Relaxed crystal structures

Yb3SiO (Pnma), relaxed in r2SCAN+rVV10:
{"group": "Pnma", "cell": {"a": 6.517, "b": 9.323, "c": 6.488}, "sites": [["Yb", "4c", 0.0044, 0.25, 0.0425], ["Yb", "8d", 0.2105, 0.0216, 0.7103], ["Si", "4c", 0.4762, 0.25, 0.9938], ["O", "4a", 0, 0, 0]]}

NbOF3 (R32), relaxed in r2SCAN+rVV10:
{"group": "R32", "cell": {"a": 11.027, "c": 7.064}, "sites": [["Nb", "9d", 0.4876, 0, 0], ["O", "9e", 0.2533, 0, 0.5], ["F", "9e", 0.7474, 0, 0.5], ["F", "18f", 0.8258, 0.9359, 0.1927]]}

NbOCl3 (C2/c), relaxed in r2SCAN+rVV10:
{"group": "C2/c", "cell": {"a": 8.926, "b": 11.742, "c": 9.435, "beta": 96.74}, "sites": [["Nb", "8f", 0.0979, 0.1306, 0.4379], ["O", "4a", 0, 0, 0], ["O", "4e", 0, 0.133, 0.25], ["Cl", "8f", 0.0669, 0.25, 0.9631], ["Cl", "8f", 0.1962, 0.4736, 0.6163], ["Cl", "8f", 0.2235, 0.311, 0.345]]}

VOF3 (Cc), relaxed in r2SCAN+rVV10:
{"group": "Cc", "cell": {"a": 5.607, "b": 9.566, "c": 5.378, "beta": 124.55}, "sites": [["V", "4a", 0.971, 0.8714, 0.033], ["O", "4a", 0.8668, 0.7971, 0.2106], ["F", "4a", 0.6576, 0.9536, 0.7471], ["F", "4a", 0.1285, 0.0263, 0.2548], ["F", "4a", 0.8372, 0.7195, 0.7209]]}

NbOCl3 (Cc), relaxed in r2SCAN+rVV10:
{"group": "Cc", "cell": {"a": 7.109, "b": 11.66, "c": 6.72, "beta": 123.95}, "sites": [["Nb", "4a", 0.971, 0.8694, 0.033], ["O", "4a", 0.9064, 0.8022, 0.2083], ["Cl", "4a", 0.6376, 0.9562, 0.7511], ["Cl", "4a", 0.1415, 0.0408, 0.2461], ["Cl", "4a", 0.8698, 0.713, 0.724]]}
